Relaxed surfaces of Cu2CdGeTeS3 (Cm)

Miller indices refer to the conventional cell with roughly a = 7.9 Å, b = 7.8 Å, c = 6.8 Å, beta = 124.9°. A slab's termination, or an adsorbate's site, needn't be the most stable one. Unless it was free, the lattice is the bulk crystal's, which may come from another functional.

A (110) slab (6 Cd, 12 Cu, 6 Ge, 18 S and 6 Te atoms), relaxed in r2SCAN+rVV10 with the first 22 atoms held:
48
Lattice="6.639 0 0 -1.9851 10.2751 0 0 0 29.4838" pbc="T T F"
S 4.393 4.376 11.542
S 0.081 9.513 11.542
Cd 5.383 2.104 12.225
Cd 1.071 7.242 12.225
Te 1.383 2.636 12.875
Te 3.71 7.773 12.875
Cu 2.311 0.34 13.552
Cu 4.638 5.478 13.552
S 4.393 0.984 14.315
S 0.081 6.121 14.315
Ge 1.261 4.25 14.851
Ge 3.588 9.388 14.851
S 3.446 4.612 15.293
S -0.866 9.749 15.293
Cu 4.638 2.733 15.795
Cu 0.326 7.87 15.795
S 0.081 3.353 16.577
S 2.408 8.49 16.577
Cd 1.071 1.081 17.259
Cd 3.398 6.219 17.259
Te 3.71 1.612 17.909
Te -0.602 6.75 17.909
Cd -0.066 6.715 7.542
Te 1.553 8.941 7.57
Te 5.588 3.994 7.656
Cu 0.037 2.03 9.019
S 2.245 2.087 9.074
Cu 2.351 7.013 9.05
S 4.583 7.23 9.286
Ge 3.173 0.176 9.749
Ge 5.545 5.262 9.884
S 5.419 0.574 10.167
S 1.163 5.594 10.304
Cu 2.335 3.653 10.701
Cu 4.617 8.986 10.766
Cu 0.185 4.388 18.667
Cu 2.584 9.554 18.668
S 2.335 5.103 19.275
S -1.92 10.245 19.349
Ge 3.653 3.359 19.838
Ge -0.854 8.265 19.967
Cu 0.432 1.927 20.382
S 1.448 8.425 20.378
S 5.732 3.694 20.52
Cu 3.041 6.797 20.497
Cd 3.43 0.426 21.054
S 2.367 2.503 21.519
S 4.751 7.49 21.677

A (021) slab (4 Cd, 8 Cu, 4 Ge, 12 S and 4 Te atoms), relaxed in r2SCAN+rVV10 with the first 16 atoms held:
32
Lattice="6.7073 0 0 -0.1594 7.9943 0 0 0 24.995" pbc="T T F"
Cd 4.288 1.925 10.417
Cu 1.225 4.003 10.393
Ge 4.263 6.149 10.46
Cu 1.048 0.001 10.741
S 2.071 6.043 11.065
S 5.39 7.908 11.317
S 1.912 2.041 11.389
Te 5.578 4.17 11.4
Cd 1.849 5.875 13.619
Cu 5.493 7.953 13.595
Ge 1.983 2.104 13.663
Cu 5.316 3.951 13.944
S 6.499 1.999 14.267
S 3.111 3.864 14.519
Te 3.298 0.126 14.602
S 6.18 5.991 14.591
Ge 0.042 2.315 6.732
S 4.653 2.215 7.843
Cu 3.759 0.224 7.859
Cu 3.421 4.039 7.907
Cd 0.043 5.942 7.966
Te 1.279 0.381 8.122
S 1.236 3.847 8.107
S 4.245 6.118 8.174
Cd 6.203 1.952 16.917
Cu 3.161 3.951 16.866
Ge 6.213 6.09 16.89
Cu 2.874 7.935 17.148
S 4.031 5.981 17.467
S 3.805 1.971 17.614
S 0.597 7.867 17.633
Te 0.805 4.157 17.998

A (22-3) slab (6 Cd, 12 Cu, 6 Ge, 18 S and 6 Te atoms), relaxed in r2SCAN+rVV10 with the first 16 atoms held:
48
Lattice="5.64 0 0 0.2454 15.7512 0 0 0 24.4153" pbc="T T F"
Cd 4.459 8.604 11.08
S 5.727 14.559 11.056
Ge 4.177 0.664 11.242
Cu 4.193 4.915 11.194
S 0.262 10.691 11.2
S 0.248 6.476 11.252
Te 5.597 2.779 11.426
Cu 4.622 12.567 11.404
S 2.77 4.63 12.989
Cd 1.748 14.427 13.013
S 2.946 0.762 13.133
Cu 1.482 10.737 13.127
Ge 1.465 6.486 13.175
S 3.177 12.298 13.185
Cu 1.665 2.638 13.337
Te 2.886 8.601 13.359
S 0.503 15.034 7.012
Te 5.744 6.834 7.102
S 5.408 2.827 7.311
S 0.271 10.561 7.478
Cd 5.097 12.967 7.703
Ge 4.639 4.77 7.942
Cu 4.661 0.813 7.956
Cu 4.576 8.866 8.023
Cd 1.577 2.672 9.148
Cu 1.289 14.801 9.098
S 2.731 8.64 9.173
S 2.906 4.905 9.297
Cu 1.473 6.725 9.311
Ge 1.536 10.575 9.31
S 2.915 0.553 9.36
Te 2.89 12.746 9.438
S 5.65 10.438 14.926
S 0.103 2.406 15.074
Cd 4.353 4.688 15.072
S 0.263 6.665 15.075
Ge 4.387 12.305 15.124
Cu 3.948 0.827 15.208
Te 5.763 14.477 15.289
Cu 4.454 8.466 15.438
Ge 1.957 2.331 16.288
Cu 2.021 6.613 16.483
Cd 1.966 10.129 16.516
Cu 2.246 14.296 16.584
S 3.183 12.327 16.983
S 2.8 0.51 17.144
S 3.231 8.235 17.326
Te 2.853 4.437 17.42

A (041) slab (6 Cd, 12 Cu, 6 Ge, 18 S and 6 Te atoms), relaxed in r2SCAN+rVV10 with the first 19 atoms held:
48
Lattice="7.9958 0 0 -3.7305 11.5066 0 0 0 25.3064" pbc="T T F"
S 6.127 5.348 10.651
Cd 6.156 0.915 10.923
Ge 1.933 0.984 10.948
S 0.197 2.339 11.448
Te 3.937 2.471 11.496
Cu 0.288 9.514 11.74
Cu 4.286 9.364 12.147
S -1.735 10.553 12.139
S 2.263 10.413 12.517
Ge -1.931 6.05 12.815
Cd 2.292 5.981 12.789
S 4.329 7.405 13.314
Te 0.073 7.536 13.362
Cu 0.154 3.073 13.607
Cu 4.152 2.923 14.013
S 6.127 4.112 14.006
S 2.129 3.972 14.384
Cd -1.572 11.047 14.656
Ge 2.201 11.116 14.681
Ge 5.718 2.587 6.956
Te -0.295 4.285 7.542
S 4.151 4.061 7.743
Cd 2 2.913 7.999
S 5.872 0.634 8.357
Ge 1.97 7.288 8.645
Cu 4.11 11.23 8.649
S 1.959 0.457 8.74
Cu 0.299 10.974 8.776
S 0.413 8.888 9.544
Cd -1.67 7.602 9.57
Te 3.954 8.883 9.558
Cu 4.057 4.561 9.95
Cu 0.146 4.244 10.102
S 2.027 5.574 10.312
S 4.174 0.965 15.146
Te -0.033 1.12 15.216
Cu 4.295 8.238 15.499
Cu 0.288 8.099 15.855
S 2.268 9.252 15.894
S -1.712 9.039 16.086
Ge 2.089 4.82 16.525
Cd 6.205 4.691 16.603
S 0.318 6.062 16.966
Cu 4.157 2.121 17.056
Te 4.042 6.321 17.252
Cu 0.078 2.304 17.423
S 2.163 2.911 17.722
S 6.04 2.593 18.014

A (111) slab (4 Cd, 8 Cu, 4 Ge, 12 S and 4 Te atoms), relaxed in r2SCAN+rVV10 with the first 13 atoms held:
32
Lattice="5.64 0 0 -2.7671 9.9562 0 0 0 26.1044" pbc="T T F"
Ge 4.177 2.587 10.797
S 2.959 0.723 11.269
Cu 1.637 8.886 11.436
Te -0.071 6.997 11.758
Cd 1.502 4.783 12.302
S -0.159 2.852 12.643
Cu 1.265 1.041 12.798
S 2.918 9.138 13.306
Ge -1.491 7.326 13.856
S 2.931 5.462 14.327
Cu 4.376 3.669 14.494
Te 2.668 1.78 14.816
Cd 1.474 9.522 15.36
S 0.215 9.549 7.281
S 0.166 5.954 8.037
Ge 1.066 7.903 8.284
Te -0.257 2.308 8.533
Cu 1.198 4.293 9.052
Cd 1.468 0.284 9.199
S 2.82 8.084 9.607
Cu -1.395 6.263 9.684
S 2.987 4.454 10.297
S -0.163 7.549 15.683
Cu 1.511 5.88 16.119
S 0.081 4.016 16.315
Ge 1.212 2.129 16.903
Cu -1.813 8.039 17.077
S 0.12 0.181 17.399
Cd 3.705 4.549 17.748
Cu 4.022 1.154 18.153
Te 2.263 6.705 18.449
S 2.457 2.474 18.738

A (041) slab (6 Cd, 12 Cu, 6 Ge, 18 S and 6 Te atoms), relaxed in r2SCAN+rVV10 with the first 19 atoms held:
48
Lattice="7.9958 0 0 -3.7305 11.5066 0 0 0 25.334" pbc="T T F"
S 0.197 5.09 10.63
Te 3.937 5.222 10.678
Cu 4.018 0.758 10.923
Cu 0.02 0.609 11.329
S 1.995 1.797 11.322
S 5.993 1.657 11.7
Cd 2.292 8.732 11.972
Ge -1.931 8.801 11.997
S 4.329 10.156 12.496
Te 0.073 10.287 12.545
Cu 0.154 5.824 12.789
Cu 4.152 5.674 13.196
S -1.869 6.862 13.188
S 2.129 6.723 13.566
Cd 2.159 2.291 13.838
Ge 5.931 2.36 13.863
S 4.195 3.715 14.363
Te -0.06 3.846 14.411
Cu 4.286 10.89 14.656
S 5.912 3.239 7.49
Ge 1.926 10.114 7.736
Cu -0.1 2.473 7.827
Cu 4.021 2.266 7.949
S 1.976 3.191 7.96
Te 7.658 0.134 8.741
S 4.148 0.173 8.715
Cd -1.669 10.473 8.902
S 2.007 8.381 9.401
Cu 3.988 7.493 9.64
Cu 0.206 7.15 9.819
S -1.868 8.126 9.798
Cd 6.137 3.635 9.959
Ge 1.939 3.741 10.108
S 5.957 0.398 15.012
Cu 0.243 10.637 15.1
S 2.01 0.303 15.444
Cd -1.821 7.302 15.827
Ge 2.042 7.45 15.751
S 0.273 8.697 16.253
Te 4.008 8.973 16.426
Cu 4.118 4.528 16.56
Cu 0.093 4.576 16.895
S 2.114 5.559 16.95
Cd 6.077 1.611 17.194
S 6.047 5.293 17.332
Ge 1.9 1.199 17.532
S 0.208 2.512 18.049
Te 3.845 2.607 18.382

A (11-1) slab (6 Cd, 12 Cu, 6 Ge, 18 S and 6 Te atoms), relaxed in r2SCAN+rVV10 with the first 20 atoms held:
48
Lattice="6.7073 0 0 -2.1477 10.3173 0 0 0 29.2688" pbc="T T F"
S 3.111 1.571 11.61
S -1.317 6.73 11.61
Cd 1.849 3.707 12.153
Cd 4.128 8.866 12.153
S -0.527 3.194 12.987
S 1.752 8.353 12.987
Cu 3.214 0.192 13.424
Cu 5.493 5.351 13.424
Te 3.139 4.857 14.318
Te -1.289 10.015 14.318
Ge 6.251 1.832 14.809
Ge 1.824 6.991 14.809
S 4.059 1.374 15.217
S -0.368 6.533 15.217
Cu 2.877 3.105 16.175
Cu -1.55 8.264 16.175
S 0.672 2.679 16.573
S 2.951 7.838 16.573
Cd -0.591 4.815 17.116
Cd 1.689 9.974 17.116
S 1.936 2.346 8.2
S 4.181 7.222 8.167
Cd -0.05 6.544 8.479
Te 5.238 3.703 8.943
Te 1.125 9.065 9.013
Cu 0.969 4.116 9.158
Cu 3.664 9.08 9.183
Ge 1.936 0.878 9.776
Ge 4.132 5.82 9.91
S 6.497 0.417 10.399
S 1.963 5.6 10.475
Cu 5.242 2.241 11.09
Cu 0.765 7.528 11.089
S -0.688 9.509 17.881
S 3.735 4.286 17.979
Cu 0.801 1.334 18.403
Cu 3.061 6.441 18.394
Te 5.134 0.787 19.267
Te 0.653 6.014 19.342
Ge 3.663 2.822 19.759
Ge -0.552 8.327 19.809
S 3.896 7.794 20.112
S 1.601 2.297 20.295
Cu 0.088 3.888 20.584
Cu 2.232 9.176 20.682
Cd 4.557 5.735 21.082
S 4.826 3.46 21.642
S 0.268 9.076 21.64

A (221) slab (6 Cd, 12 Cu, 6 Ge, 18 S and 6 Te atoms), relaxed in r2SCAN+rVV10 with the first 16 atoms held:
48
Lattice="5.64 0 0 0.1336 15.4787 0 0 0 24.6203" pbc="T T F"
Cu 1.265 0.887 11.124
S 5.481 2.693 11.33
Te 5.569 6.931 11.281
Cu 1.637 8.846 11.338
S 0.179 14.443 11.255
Cd 1.502 4.653 11.377
Ge 1.409 12.558 11.435
S 0.192 10.637 11.529
Cu 4.137 10.647 13.091
Te 2.668 1.212 13.248
S 2.918 8.724 13.222
Cu 4.376 3.127 13.305
S 2.714 12.453 13.297
Cd 4.375 14.413 13.344
Ge 4.149 6.839 13.402
S 2.931 4.918 13.496
Te 5.481 2.883 7.179
S 0.115 10.286 7.236
S 5.454 14.184 7.203
S 0.153 6.642 7.408
Cu 0.746 12.296 7.778
Cd 1.133 0.509 7.926
Ge 1.107 8.498 7.99
Cu 1.2 4.812 8.056
Cu 4.255 6.61 9.105
S 2.989 4.727 9.326
Te 2.781 12.726 9.27
Cu 4.659 14.577 9.277
Ge 4.207 2.807 9.412
S 2.822 8.425 9.383
Cd 4.393 10.532 9.424
S 3.01 0.883 9.575
S 0.09 3.06 15.174
Te 5.62 11 15.196
Cu 1.496 4.931 15.345
S 5.414 6.647 15.261
Cd 1.43 8.541 15.343
Ge 1.242 1.112 15.381
Cu 1.781 12.889 15.406
S 0.203 14.64 15.452
Cu 3.923 14.708 16.565
Cd 3.696 3.316 16.68
Cu 3.777 7.202 16.706
Ge 3.631 11.041 16.735
S 2.575 1.047 17.149
S 2.871 9.094 17.413
S 2.852 12.95 17.402
Te 2.363 5.407 17.723

A (11-2) slab (4 Cd, 8 Cu, 4 Ge, 12 S and 4 Te atoms), relaxed in r2SCAN+rVV10 with the first 11 atoms held:
32
Lattice="5.64 0 0 -2.6833 10.1152 0 0 0 26.2402" pbc="T T F"
S 2.974 4.615 11.31
Cu 1.693 6.418 11.869
S 2.798 8.44 11.908
Ge 4.177 0.111 12.445
Te -0.043 2.152 13.03
Cu 4.193 4.293 13.21
S 0.248 5.814 13.565
Cd -1.181 7.936 13.803
S 0.262 9.961 14.32
Cu 1.665 1.648 14.879
S 2.77 3.671 14.918
S 3.005 5.127 7.606
S -2.35 9.576 7.953
Cu 1.369 3.878 8.184
Cd 2.167 7.459 8.304
S -0.326 2.831 8.946
Cu 4.572 0.528 9.195
Ge 4.266 4.8 9.446
Te -0.043 6.949 9.97
Cu -1.643 9.042 10.028
S 2.875 0.391 10.588
Cd 1.533 2.569 10.787
Ge 1.455 5.436 15.45
Te 2.851 7.521 16.038
Cu 1.351 9.617 16.312
S 0.116 1.094 16.528
Cd 4.33 3.334 16.981
S 0.324 5.201 17.343
Cu -0.651 7.193 17.267
Ge 1.86 0.839 17.852
S 0.144 9.035 18.146
Te 2.776 2.698 19.206

A (10-1) slab (4 Cd, 8 Cu, 4 Ge, 12 S and 4 Te atoms), relaxed in r2SCAN+rVV10 with the first 16 atoms held:
32
Lattice="6.7981 0 0 0 7.9563 0 0 0 24.8227" pbc="T T F"
S 6.461 1.788 10.379
S 3.264 3.978 10.365
S 6.461 6.169 10.379
Te 3.218 0 10.654
Cd 0.821 3.978 11.06
Ge 0.742 0 11.283
Cu 4.377 2.206 11.271
Cu 4.377 5.751 11.271
S 0.834 0 13.54
S 4.031 2.19 13.554
S 4.031 5.766 13.554
Te 0.789 3.978 13.829
Cd 5.189 0 14.235
Cu 1.947 1.773 14.446
Cu 1.947 6.184 14.446
Ge 5.111 3.978 14.458
S 5.784 0 7.089
Te 5.611 3.978 7.169
S 2.074 2.176 7.308
S 2.074 5.78 7.308
Cd 3.4 0 7.776
Cu 6.721 1.777 8.031
Cu 6.721 6.18 8.031
Ge 3.172 3.978 8.059
S 1.636 1.738 16.726
S 5.161 3.978 16.74
S 1.636 6.219 16.726
Cd 2.627 3.978 16.92
Cu 6.279 2.079 16.964
Cu 6.279 5.878 16.964
Te 4.938 0 17.139
Ge 2.431 0 18.167

A (31-4) slab (7 Cd, 14 Cu, 7 Ge, 21 S and 7 Te atoms), relaxed in r2SCAN+rVV10 with the first 20 atoms held:
56
Lattice="10.4651 0 0 -2.97 10.1113 0 0 0 25.5979" pbc="T T F"
S 2.351 9.307 10.835
Cd 3.937 7.326 10.912
S 1.578 0.148 11.165
Cu 0.28 8.733 11.6
Te 8.374 1.526 11.911
Ge 7.013 9.652 11.917
S 4.909 2.85 12.058
Cu 5.945 0.808 12.323
Cd 2.491 2.121 12.535
S 0.904 4.103 12.458
S 7.627 5.055 12.788
Cu 9.299 3.529 13.223
Ge 5.567 4.448 13.539
Te 3.958 6.433 13.534
S 0.493 7.757 13.681
Cu 1.529 5.715 13.946
S 6.953 9.01 14.081
Cd -1.925 7.029 14.158
S 3.211 9.962 14.411
Cu 4.882 8.436 14.846
S 1.83 8.504 7.244
S -2.295 9.958 7.453
S 7.621 0.368 7.953
Cd -0.549 8.435 8.098
Cu 2.495 6.825 8.366
Te 3.971 2.021 8.502
S 6.832 4.437 8.679
Cu 6.448 9.371 8.703
Ge 2.579 10.096 8.672
S 0.38 3.137 8.837
Cu 1.561 1.169 9.034
Cd 8.392 2.474 9.192
S 3.055 5.24 9.654
Cu 5.44 3.572 10.042
Ge 0.92 4.717 10.266
Te -0.827 6.647 10.279
S 6.4 8.01 10.5
Cu 7.428 5.241 10.582
Ge 1.132 9.402 15.129
Te 2.412 1.22 15.157
S 9.455 2.551 15.303
Cu -0.082 0.482 15.73
S 5.528 3.795 15.695
Cu 3.369 3.413 15.799
Cd 7.11 1.772 15.911
S 1.668 4.762 16.054
Cu 6.31 5.703 16.52
Te -1.734 5.957 16.83
Cd 2.53 6.901 16.868
S 5.035 7.43 16.978
Ge -0.223 3.725 17.207
Cu -1.04 8.285 17.344
S 1.112 8.862 17.299
Ge 5.794 9.449 17.591
S -2.551 9.791 17.818
Te 7.156 0.939 18.588
